Relaxed crystal structures

RbCu5Se3 (Pmma), relaxed in r2SCAN:
{"group": "Pmma", "cell": {"a": 10.024, "b": 4.033, "c": 8.836}, "sites": [["Rb", "2e", 0.25, 0, 0.0344], ["Cu", "2f", 0.25, 0.5, 0.6803], ["Cu", "4i", 0.0817, 0, 0.6273], ["Cu", "4j", 0.1071, 0.5, 0.4308], ["Se", "2e", 0.25, 0, 0.4263], ["Se", "4j", 0.0347, 0.5, 0.7871]]}

CsAg5S3 (Pmma), relaxed in r2SCAN:
{"group": "Pmma", "cell": {"a": 10.299, "b": 4.294, "c": 9.762}, "sites": [["Cs", "2e", 0.25, 0, 0.0823], ["Ag", "2f", 0.25, 0.5, 0.7627], ["Ag", "4i", 0.0787, 0, 0.6578], ["Ag", "4j", 0.1113, 0.5, 0.415], ["S", "2e", 0.25, 0, 0.4663], ["S", "4j", 0.02, 0.5, 0.8]]}
